Relaxed point defects in ZnSbAlTe (P3m1)

Each is one defect in a periodic cell, named by the atoms that it adds and removes. Nearby atoms may have rearranged, and its site needn't be the most stable one. Unless it was free, the lattice is the bulk crystal's, which may come from another functional.

One interstitial Sb atom (Al21Sb22Te21Zn21, charge -3), relaxed in r2SCAN+rVV10:
85
Lattice="8.6682 7.5068 0 10.8352 -3.7534 0 4.3341 0 -21.1826" pbc="T T T"
Sb 15.137 3.706 -18.659
Sb 4.299 -0.021 -18.649
Sb 8.637 -0.021 -18.608
Sb 12.944 0.006 -18.632
Sb 17.315 -0.017 -18.605
Sb 10.818 3.741 -18.616
Sb 19.472 3.739 -18.627
Al 15.107 -1.25 -17.778
Al 15.129 6.21 -17.774
Al 10.796 -1.264 -17.716
Al 8.652 2.496 -17.721
Al 12.97 2.493 -17.691
Al 17.306 2.498 -17.714
Al 21.633 2.498 -17.719
Sb 15.051 -1.271 -15.114
Sb 15.099 6.158 -15.108
Sb 10.746 -1.288 -15.036
Sb 12.927 2.435 -14.997
Sb 8.597 2.463 -15.048
Sb 17.284 2.476 -15.02
Sb 10.755 6.217 -15.028
Al 6.372 1.181 -14.331
Al 12.925 4.964 -14.151
Al 12.913 -2.523 -14.136
Al 10.734 1.202 -14.079
Al 15.125 1.21 -14.115
Al 19.43 1.206 -14.085
Al 17.26 4.984 -14.084
Sb 6.358 1.178 -11.72
Sb 12.886 -2.546 -11.465
Sb 12.922 4.944 -11.485
Sb 10.643 1.147 -11.394
Sb 15.181 1.148 -11.438
Sb 8.534 4.922 -11.402
Sb 17.249 5.053 -11.396
Al 4.231 -0.039 -10.591
Al 12.931 -0.001 -10.63
Al 10.754 3.682 -10.636
Al 15.113 3.697 -10.642
Al 19.392 3.714 -10.528
Al 8.385 0.062 -10.28
Al 6.447 3.543 -10.332
Sb 6.811 1.487 -8.391
Te 3.771 -0.126 -7.99
Te 13.439 0.091 -8.003
Te 10.797 3.436 -7.977
Te 15.003 4.116 -8.007
Te 17.496 0.904 -7.892
Te 9.349 -0.575 -7.829
Te 19.575 3.757 -7.847
Zn 6.268 -0.826 -7.292
Zn 4.905 2.827 -7.174
Zn 13.099 2.546 -7.11
Zn 10.585 5.842 -7.111
Zn 11.593 -1.362 -6.991
Zn 8.897 1.9 -7.013
Zn 17.169 3.233 -6.975
Te 6.537 -1.178 -4.613
Te 4.449 2.54 -4.559
Te 8.752 2.492 -4.468
Te 13.074 2.524 -4.488
Te 10.885 6.227 -4.5
Te 11 -1.244 -4.415
Te 17.356 2.636 -4.421
Zn 8.706 -2.368 -3.604
Zn 2.308 1.245 -3.6
Zn 6.562 1.272 -3.607
Zn 10.918 1.275 -3.575
Zn 15.233 1.265 -3.599
Zn 8.7 5.041 -3.646
Zn 13.095 5.049 -3.627
Te 8.682 -2.456 -0.987
Te 2.225 1.234 -0.981
Te 10.872 1.233 -0.966
Te 6.51 1.26 -0.993
Te 15.187 1.259 -0.981
Te 8.662 4.999 -1.019
Te 13.023 5.01 -1.003
Zn 10.846 -3.745 -0.087
Zn 10.841 3.749 -0.092
Zn 15.186 3.775 -0.06
Zn 4.37 -0.005 -0.028
Zn 8.667 0.038 -0.046
Zn 13.036 -0.008 -0.031
Zn 6.511 3.757 -0.042

One interstitial Sb atom (Al21Sb22Te21Zn21, charge +2, atomic moments summing to 0.4 μB), relaxed in r2SCAN+rVV10:
85
Lattice="8.6682 7.5068 0 10.8352 -3.7534 0 4.3341 0 -21.1826" pbc="T T T"
Sb 13.027 7.053 -18.885
Sb 8.664 -0.143 -18.676
Sb 12.818 0.003 -18.733
Sb 17.377 0.048 -18.744
Sb 15.181 3.464 -18.68
Sb 10.806 3.749 -18.668
Sb 19.503 3.699 -18.652
Al 15.236 5.924 -17.79
Al 10.797 -1.346 -17.682
Al 8.717 2.407 -17.746
Al 12.911 2.468 -17.732
Al 21.616 2.468 -17.685
Al 17.374 2.509 -17.617
Al 14.994 -0.371 -17.424
Sb 5.871 1.291 -17.326
Sb 8.658 2.519 -15.056
Sb 15.142 6.212 -15.06
Sb 10.793 -1.227 -15.024
Sb 12.956 2.52 -15.048
Sb 17.33 2.518 -14.964
Sb 10.835 6.287 -15.024
Sb 15.098 -1.09 -14.807
Al 6.486 1.258 -14.181
Al 12.926 -2.474 -14.129
Al 10.808 1.276 -14.138
Al 19.509 1.268 -14.139
Al 12.972 5.012 -14.139
Al 17.324 5.033 -14.116
Al 15.124 1.431 -14.001
Sb 12.987 -2.488 -11.456
Sb 6.485 1.259 -11.484
Sb 10.814 1.267 -11.465
Sb 8.66 5.009 -11.466
Sb 12.988 5.018 -11.462
Sb 15.148 1.307 -11.355
Sb 17.321 5.025 -11.444
Al 4.323 0.02 -10.61
Al 8.648 0.028 -10.6
Al 12.972 0.022 -10.589
Al 17.327 0.013 -10.608
Al 10.825 3.771 -10.599
Al 19.488 3.767 -10.604
Al 15.154 3.817 -10.546
Te 4.325 -0.002 -7.955
Te 8.652 -0.009 -7.955
Te 10.83 3.742 -7.951
Te 19.491 3.734 -7.954
Te 6.49 3.753 -7.958
Te 12.973 -0.008 -7.941
Te 15.158 3.771 -7.908
Zn 10.81 -1.27 -7.069
Zn 15.157 -1.246 -7.076
Zn 8.654 2.497 -7.087
Zn 12.995 2.501 -7.057
Zn 17.323 2.501 -7.05
Zn 10.831 6.247 -7.069
Zn 6.486 -1.234 -7.034
Te 10.818 -1.302 -4.481
Te 4.326 2.467 -4.487
Te 8.648 2.452 -4.502
Te 12.991 2.467 -4.469
Te 17.323 2.465 -4.461
Te 10.82 6.214 -4.481
Te 6.482 -1.285 -4.449
Zn 10.816 1.21 -3.655
Zn 8.651 -2.536 -3.596
Zn 2.161 1.218 -3.639
Zn 6.485 1.222 -3.6
Zn 15.154 1.212 -3.603
Zn 8.657 4.947 -3.641
Zn 12.979 4.97 -3.598
Te 10.799 1.196 -1.052
Te 8.643 -2.569 -0.991
Te 2.188 1.185 -1.028
Te 6.478 1.202 -0.997
Te 15.149 1.188 -0.994
Te 8.66 4.899 -1.039
Te 12.989 4.931 -0.995
Zn 8.68 7.438 -0.3
Zn 12.94 -0.06 -0.228
Zn 8.66 -0.047 -0.17
Zn 4.339 -0.079 -0.108
Zn 6.485 3.701 -0.096
Zn 10.831 3.684 -0.11
Zn 15.142 3.685 -0.088

One interstitial Sb atom (Al21Sb22Te21Zn21, charge -2, atomic moments summing to 0.5 μB), loosely relaxed in r2SCAN+rVV10:
85
Lattice="8.6682 7.5068 0 10.8352 -3.7534 0 4.3341 0 -21.1826" pbc="T T T"
Sb 4.306 -0.036 -18.634
Sb 8.645 -0.038 -18.61
Sb 12.957 -0.016 -18.623
Sb 17.322 -0.03 -18.603
Sb 10.808 3.731 -18.627
Sb 15.15 3.691 -18.647
Sb 19.478 3.72 -18.609
Al 15.123 -1.269 -17.776
Al 15.138 6.196 -17.785
Al 10.802 -1.278 -17.725
Al 8.652 2.476 -17.731
Al 12.963 2.486 -17.735
Al 17.314 2.48 -17.711
Al 21.641 2.478 -17.721
Sb 15.059 -1.299 -15.112
Sb 8.58 2.444 -15.057
Sb 12.887 2.44 -15.056
Sb 15.097 6.131 -15.12
Sb 10.741 -1.301 -15.046
Sb 17.268 2.454 -15.022
Sb 10.749 6.194 -15.029
Al 6.379 1.141 -14.325
Al 12.908 -2.541 -14.172
Al 15.065 1.209 -14.2
Al 12.924 4.944 -14.162
Al 10.724 1.196 -14.123
Al 19.416 1.187 -14.106
Al 17.257 4.963 -14.108
Sb 6.351 1.168 -11.703
Sb 12.889 -2.55 -11.499
Sb 15.113 1.169 -11.546
Sb 12.948 4.922 -11.486
Sb 10.672 1.168 -11.437
Sb 8.558 4.928 -11.415
Sb 17.247 5.042 -11.418
Al 4.228 -0.055 -10.661
Al 12.918 -0.018 -10.64
Al 10.77 3.691 -10.635
Al 15.135 3.679 -10.593
Al 19.395 3.715 -10.59
Al 6.415 3.605 -10.514
Al 8.433 0.073 -10.396
Sb 6.907 1.995 -8.328
Te 16.742 1.049 -8.13
Te 3.995 -0.08 -8.012
Te 13.144 0.004 -7.983
Te 10.927 3.532 -7.975
Te 15.104 4.152 -7.951
Te 19.637 3.662 -7.92
Te 9.127 -0.419 -7.835
Zn 6.466 -0.721 -7.274
Zn 4.572 2.529 -7.164
Zn 13.2 2.522 -7.106
Zn 10.778 5.941 -7.063
Zn 11.307 -1.448 -6.939
Zn 8.999 2.138 -6.929
Zn 17.333 3.159 -6.871
Te 6.562 -1.175 -4.586
Te 4.446 2.523 -4.528
Te 13.1 2.521 -4.488
Te 10.919 6.238 -4.47
Te 10.982 -1.264 -4.372
Te 8.799 2.499 -4.382
Te 17.409 2.595 -4.364
Zn 8.703 -2.393 -3.555
Zn 6.583 1.264 -3.581
Zn 15.242 1.26 -3.598
Zn 8.757 5.037 -3.566
Zn 13.127 5.039 -3.603
Zn 2.324 1.248 -3.547
Zn 10.968 1.267 -3.535
Te 8.679 -2.478 -0.955
Te 6.526 1.247 -0.978
Te 15.207 1.241 -0.985
Te 8.694 4.993 -0.964
Te 13.047 4.989 -0.991
Te 2.231 1.226 -0.946
Te 10.889 1.22 -0.939
Zn 10.852 -3.748 -0.063
Zn 10.871 3.735 -0.069
Zn 4.385 -0.026 -0.027
Zn 8.679 0.018 -0.035
Zn 13.055 -0.011 -0.025
Zn 6.522 3.744 -0.045
Zn 15.193 3.742 -0.036

One interstitial Al atom (Al22Sb21Te21Zn21, charge +3), relaxed in r2SCAN+rVV10:
85
Lattice="8.6682 7.5068 0 10.8352 -3.7534 0 4.3341 0 -21.1826" pbc="T T T"
Al 6.5 1.249 -19.541
Sb 13.015 0.028 -18.657
Sb 10.862 3.733 -18.658
Sb 15.136 3.729 -18.651
Sb 19.493 3.753 -18.671
Sb 4.326 -0.024 -18.583
Sb 8.679 -0.02 -18.589
Sb 17.334 0.027 -18.584
Al 10.971 -1.304 -17.667
Al 21.541 2.425 -17.667
Al 12.998 2.503 -17.668
Al 17.321 2.659 -17.656
Al 15.117 -1.215 -17.632
Al 8.722 2.549 -17.642
Al 15.174 6.179 -17.629
Sb 15.171 -1.258 -14.981
Sb 10.813 -1.245 -15.019
Sb 8.669 2.496 -14.991
Sb 13.001 2.496 -15.008
Sb 17.34 2.477 -15.01
Sb 10.852 6.264 -15.017
Sb 15.173 6.251 -14.979
Al 12.986 -2.488 -14.133
Al 6.503 1.255 -14.11
Al 10.84 1.26 -14.119
Al 15.16 1.258 -14.122
Al 8.684 5.011 -14.131
Al 13.003 4.997 -14.123
Al 17.336 4.991 -14.124
Sb 12.995 -2.506 -11.456
Sb 8.668 5.003 -11.456
Sb 6.5 1.246 -11.439
Sb 10.833 1.246 -11.445
Sb 15.168 1.247 -11.449
Sb 12.994 5.002 -11.449
Sb 17.336 4.997 -11.448
Al 4.327 0.005 -10.596
Al 8.667 0.001 -10.591
Al 13.001 0.003 -10.594
Al 17.337 0.006 -10.596
Al 10.83 3.757 -10.592
Al 15.164 3.758 -10.599
Al 19.502 3.756 -10.59
Te 4.334 -0.002 -7.935
Te 8.658 0.001 -7.935
Te 12.997 -0.005 -7.937
Te 10.836 3.743 -7.935
Te 19.502 3.746 -7.933
Te 6.508 3.755 -7.941
Te 15.166 3.75 -7.944
Zn 6.497 -1.257 -7.053
Zn 10.825 -1.249 -7.075
Zn 15.174 -1.242 -7.077
Zn 13.006 2.504 -7.059
Zn 17.328 2.507 -7.059
Zn 10.837 6.25 -7.069
Zn 8.669 2.508 -7.043
Te 6.505 -1.258 -4.456
Te 10.814 -1.244 -4.465
Te 4.363 2.512 -4.467
Te 13.006 2.509 -4.46
Te 17.329 2.499 -4.46
Te 10.827 6.223 -4.462
Te 8.671 2.497 -4.444
Zn 13.008 -2.5 -3.853
Zn 8.659 -2.518 -3.591
Zn 6.513 1.235 -3.591
Zn 10.85 1.269 -3.598
Zn 15.159 1.268 -3.598
Zn 8.641 5.006 -3.59
Zn 13.015 5.012 -3.597
Te 8.658 -2.498 -0.977
Te 2.171 1.251 -1.035
Te 6.514 1.259 -0.979
Te 10.821 1.253 -0.984
Te 15.182 1.252 -0.985
Te 8.676 4.982 -0.979
Te 12.999 4.988 -0.984
Zn 4.415 -0.044 -0.107
Zn 8.669 0.002 -0.081
Zn 12.998 0.109 -0.1
Zn 19.423 3.702 -0.106
Zn 6.501 3.762 -0.083
Zn 10.844 3.751 -0.077
Zn 15.166 3.756 -0.099

One interstitial Al atom (Al22Sb21Te21Zn21, charge +2, atomic moments summing to 0.4 μB), relaxed in r2SCAN+rVV10:
85
Lattice="8.6682 7.5068 0 10.8352 -3.7534 0 4.3341 0 -21.1826" pbc="T T T"
Al 6.511 1.253 -19.528
Sb 8.722 -0.058 -18.577
Sb 4.28 -0.027 -18.587
Sb 13.014 0.028 -18.638
Sb 17.333 0.077 -18.581
Sb 10.844 3.712 -18.637
Sb 15.132 3.749 -18.628
Sb 19.52 3.747 -18.649
Al 10.963 -1.317 -17.665
Al 15.129 -1.211 -17.666
Al 21.572 2.416 -17.67
Al 8.695 2.518 -17.675
Al 12.995 2.502 -17.683
Al 17.322 2.662 -17.668
Al 15.16 6.21 -17.665
Sb 10.831 -1.256 -15.009
Sb 15.17 -1.256 -15.001
Sb 8.666 2.495 -15.009
Sb 13.001 2.495 -15.015
Sb 17.336 2.498 -15.01
Sb 10.84 6.255 -15.01
Sb 15.169 6.251 -15.002
Al 12.998 -2.495 -14.132
Al 6.501 1.254 -14.131
Al 10.838 1.256 -14.138
Al 15.165 1.258 -14.135
Al 19.505 1.256 -14.14
Al 13.002 4.999 -14.136
Al 17.335 5.005 -14.13
Sb 13.005 -2.509 -11.453
Sb 6.498 1.248 -11.453
Sb 10.832 1.245 -11.457
Sb 15.168 1.247 -11.455
Sb 8.666 5.002 -11.459
Sb 12.998 4.999 -11.457
Sb 17.338 5.003 -11.45
Al 4.334 0.001 -10.596
Al 8.665 0.007 -10.595
Al 13 0.004 -10.6
Al 17.336 0.005 -10.601
Al 10.831 3.755 -10.603
Al 15.168 3.759 -10.602
Al 19.504 3.757 -10.596
Te 4.335 -0.004 -7.936
Te 8.655 0.004 -7.94
Te 12.997 -0.003 -7.942
Te 10.838 3.742 -7.945
Te 19.502 3.746 -7.937
Te 6.507 3.756 -7.945
Te 15.167 3.751 -7.944
Zn 10.822 -1.246 -7.075
Zn 15.174 -1.241 -7.073
Zn 13.006 2.505 -7.052
Zn 17.329 2.507 -7.054
Zn 10.837 6.246 -7.065
Zn 6.496 -1.255 -7.044
Zn 8.671 2.51 -7.043
Te 6.502 -1.253 -4.453
Te 10.814 -1.245 -4.475
Te 4.356 2.508 -4.473
Te 13.008 2.506 -4.458
Te 17.333 2.5 -4.459
Te 10.828 6.225 -4.467
Te 8.673 2.499 -4.449
Zn 13.001 -2.501 -3.792
Zn 8.659 -2.512 -3.583
Zn 6.512 1.245 -3.58
Zn 10.849 1.264 -3.592
Zn 15.163 1.262 -3.589
Zn 8.648 5.004 -3.574
Zn 13.012 5.01 -3.583
Te 2.175 1.251 -1.069
Te 8.658 -2.498 -0.979
Te 6.515 1.253 -0.975
Te 10.817 1.258 -0.984
Te 15.181 1.251 -0.981
Te 8.67 4.987 -0.97
Te 12.999 4.982 -0.978
Zn 4.403 -0.042 -0.087
Zn 8.672 -0.001 -0.061
Zn 12.993 0.092 -0.088
Zn 19.44 3.72 -0.092
Zn 6.497 3.754 -0.059
Zn 15.167 3.754 -0.077
Zn 10.837 3.753 -0.05

Te in place of one Zn atom (Al21Sb21Te22Zn20, charge +2), relaxed in r2SCAN+rVV10:
84
Lattice="8.6682 7.5068 0 10.8352 -3.7534 0 4.3341 0 -21.1826" pbc="T T T"
Zn 17.375 0.119 -21.166
Zn 12.976 0.183 -21.18
Zn 10.699 3.707 -21.164
Zn 19.36 3.727 -21.17
Zn 8.778 -0.129 -21.142
Zn 15.278 3.629 -21.147
Sb 8.693 0 -18.576
Sb 12.972 0.021 -18.603
Sb 17.367 0.013 -18.591
Sb 10.829 3.723 -18.59
Sb 15.173 3.711 -18.575
Sb 19.475 3.768 -18.594
Sb 4.33 0.003 -18.462
Al 10.842 -1.248 -17.679
Al 15.166 -1.137 -17.73
Al 8.666 2.503 -17.683
Al 12.995 2.509 -17.679
Al 17.343 2.504 -17.67
Al 21.58 2.459 -17.724
Al 15.247 6.205 -17.719
Sb 10.834 -1.253 -15.012
Sb 15.168 -1.265 -15.047
Sb 8.673 2.5 -15.015
Sb 12.998 2.492 -15.01
Sb 17.336 2.498 -15.005
Sb 10.846 6.258 -15.042
Sb 15.156 6.26 -15.039
Al 13 -2.496 -14.156
Al 15.168 1.249 -14.155
Al 6.504 1.262 -14.157
Al 19.508 1.259 -14.154
Al 13.002 5.001 -14.154
Al 17.331 5.012 -14.158
Al 10.832 1.254 -14.139
Sb 13.003 -2.508 -11.473
Sb 6.494 1.246 -11.47
Sb 10.829 1.248 -11.458
Sb 15.164 1.239 -11.471
Sb 8.671 5.006 -11.47
Sb 12.999 5.002 -11.471
Sb 17.329 5.005 -11.473
Al 4.329 0.002 -10.61
Al 8.662 0.004 -10.61
Al 12.995 0.001 -10.614
Al 17.337 0.006 -10.62
Al 10.832 3.761 -10.61
Al 15.167 3.753 -10.624
Al 19.499 3.762 -10.619
Te 12.986 -0.008 -7.952
Te 15.174 3.74 -7.959
Te 19.497 3.749 -7.951
Te 6.508 3.761 -7.956
Te 4.322 -0.005 -7.946
Te 8.669 -0.007 -7.948
Te 10.836 3.755 -7.946
Zn 6.496 -1.257 -7.093
Zn 15.17 -1.238 -7.101
Zn 8.669 2.504 -7.08
Zn 13.004 2.503 -7.083
Zn 10.828 -1.261 -7.05
Zn 17.338 2.508 -7.046
Zn 10.822 6.258 -7.047
Te 6.486 -1.246 -4.488
Te 4.344 2.518 -4.502
Te 8.669 2.484 -4.477
Te 13.001 2.504 -4.482
Te 10.834 -1.261 -4.439
Te 17.342 2.508 -4.432
Te 10.824 6.261 -4.438
Zn 8.649 -2.483 -3.603
Zn 13.024 -2.48 -3.617
Zn 6.49 1.259 -3.607
Zn 10.846 1.262 -3.6
Zn 15.157 1.264 -3.6
Zn 8.668 4.987 -3.599
Zn 13 5.003 -3.607
Te 8.361 -2.281 -0.992
Te 10.864 1.198 -0.994
Te 6.433 1.271 -1.001
Te 15.181 1.305 -0.996
Te 2.515 1.404 -1
Te 8.68 4.641 -0.984
Te 12.948 4.976 -1.004
Te 19.485 3.772 -0.213

Te in place of one Al atom (Al20Sb21Te22Zn21, charge +2, atomic moments summing to 0.5 μB), relaxed in r2SCAN+rVV10:
84
Lattice="8.6682 7.5068 0 10.8352 -3.7534 0 4.3341 0 -21.1826" pbc="T T T"
Sb 12.816 0.122 -18.758
Sb 8.685 0.002 -18.65
Sb 17.53 0.114 -18.741
Sb 10.823 3.748 -18.654
Sb 19.503 3.739 -18.654
Sb 15.166 3.761 -18.651
Sb 13.012 7.268 -18.741
Al 10.795 -1.289 -17.698
Te 15.157 -1.243 -17.717
Al 8.711 2.465 -17.682
Al 21.617 2.481 -17.69
Al 13.009 2.584 -17.69
Al 17.32 2.575 -17.682
Al 15.242 6.246 -17.687
Sb 10.831 -1.246 -15.029
Sb 8.672 2.507 -15.017
Sb 12.987 2.5 -15.021
Sb 17.345 2.503 -15.016
Sb 10.84 6.247 -15.021
Sb 15.169 6.245 -15.02
Sb 15.173 -1.249 -14.679
Al 12.933 -2.535 -14.091
Al 6.572 1.215 -14.085
Al 10.83 1.254 -14.128
Al 15.166 1.343 -14.088
Al 19.506 1.26 -14.128
Al 13.002 5.007 -14.13
Al 17.34 5.013 -14.133
Sb 10.833 1.247 -11.451
Sb 8.669 5.001 -11.453
Sb 12.998 4.997 -11.454
Sb 17.339 5.002 -11.453
Sb 12.991 -2.515 -11.422
Sb 6.512 1.238 -11.417
Sb 15.168 1.263 -11.419
Al 4.332 -0.004 -10.585
Al 8.681 -0.005 -10.565
Al 12.997 0.006 -10.586
Al 17.34 0.006 -10.588
Al 19.49 3.75 -10.567
Al 10.833 3.756 -10.588
Al 15.17 3.776 -10.574
Te 4.331 -0.004 -7.934
Te 8.672 -0.006 -7.918
Te 13 -0.002 -7.936
Te 10.836 3.748 -7.936
Te 19.501 3.745 -7.92
Te 6.501 3.753 -7.937
Te 15.168 3.756 -7.928
Zn 10.841 -1.253 -7.035
Zn 6.494 -1.247 -7.038
Zn 4.334 2.505 -7.047
Zn 8.669 2.509 -7.043
Zn 13.003 2.506 -7.044
Zn 17.33 2.503 -7.038
Zn 10.837 6.252 -7.036
Te 6.496 -1.249 -4.453
Te 4.335 2.504 -4.46
Te 8.671 2.495 -4.456
Te 13.003 2.504 -4.457
Te 10.836 -1.254 -4.446
Te 17.338 2.5 -4.449
Te 10.841 6.254 -4.449
Zn 8.66 -2.497 -3.599
Zn 13.009 -2.496 -3.596
Zn 6.5 1.258 -3.598
Zn 10.842 1.258 -3.599
Zn 15.166 1.259 -3.6
Zn 8.674 5.003 -3.601
Zn 13.004 5.005 -3.587
Te 8.654 -2.514 -0.989
Te 2.183 1.246 -0.987
Te 6.495 1.251 -0.99
Te 10.844 1.273 -0.992
Te 15.184 1.251 -0.994
Te 8.666 4.994 -0.993
Te 13.005 5.004 -0.984
Zn 10.838 -3.735 -0.179
Zn 8.688 0.002 -0.202
Zn 12.996 0.004 -0.186
Zn 4.342 -0.009 -0.085
Zn 6.504 3.751 -0.092
Zn 10.841 3.779 -0.086
Zn 15.151 3.751 -0.089

Sb in place of one Zn atom (Al21Sb22Te21Zn20, charge +3), loosely relaxed in r2SCAN+rVV10:
84
Lattice="8.6682 7.5068 0 10.8352 -3.7534 0 4.3341 0 -21.1826" pbc="T T T"
Zn 8.75 -0.068 -21.159
Sb 4.335 0.006 -21.151
Zn 13.028 0.127 -21.158
Zn 17.296 0.136 -21.158
Zn 10.734 3.705 -21.175
Zn 15.282 3.742 -21.154
Zn 19.418 3.671 -21.169
Sb 8.667 0.009 -18.59
Sb 12.97 0.004 -18.59
Sb 17.35 0.006 -18.589
Sb 10.829 3.715 -18.602
Sb 15.148 3.723 -18.586
Sb 19.464 3.765 -18.598
Sb 4.315 -0.004 -18.277
Al 10.82 -1.245 -17.692
Al 15.158 -1.113 -17.67
Al 21.532 2.43 -17.694
Al 8.659 2.503 -17.688
Al 12.988 2.501 -17.678
Al 17.319 2.508 -17.685
Al 15.263 6.191 -17.667
Sb 15.172 -1.259 -14.999
Sb 10.832 -1.25 -15.027
Sb 8.679 2.501 -15.024
Sb 13.002 2.49 -15.014
Sb 17.337 2.505 -15.021
Sb 10.846 6.258 -15.019
Sb 15.165 6.26 -14.997
Al 19.494 1.253 -14.153
Al 12.99 -2.491 -14.15
Al 6.517 1.268 -14.14
Al 10.836 1.252 -14.14
Al 15.176 1.268 -14.142
Al 13.002 4.994 -14.147
Al 17.346 5.009 -14.144
Sb 13.004 -2.51 -11.469
Sb 10.834 1.245 -11.462
Sb 15.167 1.245 -11.465
Sb 6.502 1.25 -11.462
Sb 8.67 5.006 -11.472
Sb 12.997 5.002 -11.47
Sb 17.336 5.008 -11.465
Al 4.336 0.004 -10.622
Al 8.667 0.008 -10.61
Al 13.001 0.001 -10.621
Al 17.336 0.008 -10.621
Al 10.831 3.757 -10.622
Al 15.169 3.76 -10.632
Al 19.502 3.76 -10.62
Te 4.345 -0.008 -7.955
Te 13 -0.003 -7.957
Te 10.835 3.746 -7.959
Te 15.171 3.749 -7.97
Te 19.504 3.75 -7.955
Te 6.496 3.754 -7.955
Te 8.664 0.005 -7.948
Zn 6.508 -1.261 -7.087
Zn 15.164 -1.254 -7.091
Zn 10.83 -1.247 -7.099
Zn 8.663 2.516 -7.086
Zn 13.007 2.509 -7.095
Zn 17.332 2.509 -7.096
Zn 10.842 6.254 -7.104
Te 6.506 -1.256 -4.469
Te 10.833 -1.238 -4.482
Te 4.328 2.491 -4.471
Te 8.663 2.506 -4.469
Te 12.996 2.502 -4.488
Te 17.318 2.49 -4.48
Te 10.848 6.243 -4.486
Zn 8.687 -2.515 -3.688
Zn 12.976 -2.515 -3.682
Zn 8.664 5.033 -3.681
Zn 6.501 1.252 -3.607
Zn 10.837 1.275 -3.612
Zn 15.141 1.251 -3.613
Zn 13.012 4.995 -3.609
Te 8.584 -2.455 -1.008
Te 6.504 1.231 -0.997
Te 15.156 1.225 -1.006
Te 2.257 1.32 -1.01
Te 10.82 1.286 -1.003
Te 8.672 4.886 -1.008
Te 13.028 5.002 -1.004

Sb in place of one Zn atom (Al21Sb22Te21Zn20, charge +1), relaxed in r2SCAN+rVV10:
84
Lattice="8.6682 7.5068 0 10.8352 -3.7534 0 4.3341 0 -21.1826" pbc="T T T"
Zn 8.761 -0.098 -21.155
Zn 17.41 0.095 -21.171
Zn 15.248 3.622 -21.163
Zn 10.714 3.71 -21.18
Sb 8.682 -0.003 -18.577
Sb 12.984 0.018 -18.609
Sb 17.359 0.01 -18.588
Sb 10.829 3.736 -18.594
Sb 15.171 3.724 -18.581
Sb 19.483 3.763 -18.597
Sb 4.334 0.004 -18.538
Al 10.841 -1.245 -17.701
Al 15.166 -1.181 -17.737
Al 8.669 2.505 -17.698
Al 12.995 2.509 -17.697
Al 17.341 2.508 -17.685
Al 21.62 2.485 -17.733
Al 15.209 6.228 -17.727
Sb 10.836 -1.254 -15.024
Sb 15.168 -1.256 -15.046
Sb 8.669 2.498 -15.019
Sb 12.997 2.495 -15.018
Sb 17.335 2.497 -15.01
Sb 10.839 6.255 -15.044
Sb 15.165 6.252 -15.039
Al 13.002 -2.497 -14.163
Al 6.499 1.257 -14.162
Al 15.165 1.252 -14.154
Al 19.507 1.257 -14.156
Al 13.001 5.006 -14.16
Al 17.335 5.01 -14.158
Al 10.832 1.253 -14.149
Sb 13 -2.506 -11.475
Sb 6.495 1.247 -11.47
Sb 10.829 1.249 -11.462
Sb 15.164 1.243 -11.466
Sb 8.67 5.005 -11.469
Sb 12.999 5.002 -11.471
Sb 17.331 5.002 -11.471
Al 4.327 0.005 -10.611
Al 8.662 0.003 -10.61
Al 12.994 0.003 -10.609
Al 17.337 0.007 -10.615
Al 10.834 3.76 -10.606
Al 15.167 3.756 -10.612
Al 19.5 3.761 -10.611
Te 6.509 3.761 -7.954
Te 4.32 0.002 -7.95
Te 8.665 -0.014 -7.95
Te 12.985 -0.004 -7.948
Te 15.174 3.744 -7.948
Te 19.501 3.746 -7.945
Te 10.84 3.751 -7.943
Zn 6.483 -1.249 -7.076
Zn 15.17 -1.231 -7.086
Zn 8.671 2.494 -7.073
Zn 13.005 2.504 -7.055
Zn 10.83 -1.262 -7.036
Zn 17.341 2.508 -7.03
Zn 10.829 6.255 -7.034
Te 6.472 -1.242 -4.487
Te 4.343 2.518 -4.499
Te 8.674 2.47 -4.483
Te 13.001 2.497 -4.464
Te 10.835 -1.267 -4.436
Te 17.345 2.51 -4.426
Te 10.817 6.254 -4.435
Zn 8.634 -2.474 -3.589
Zn 13.029 -2.485 -3.593
Zn 6.49 1.261 -3.588
Zn 10.844 1.25 -3.572
Zn 15.165 1.259 -3.579
Zn 8.663 4.963 -3.578
Zn 12.994 5 -3.586
Te 8.364 -2.27 -1.002
Te 10.89 1.175 -0.975
Te 6.443 1.273 -0.989
Te 15.195 1.33 -0.981
Te 2.492 1.401 -0.997
Te 8.676 4.623 -0.991
Te 12.928 4.983 -0.987
Sb 19.484 3.76 -0.272
Zn 8.643 0.174 -0.016
Zn 15.049 3.772 -0.005
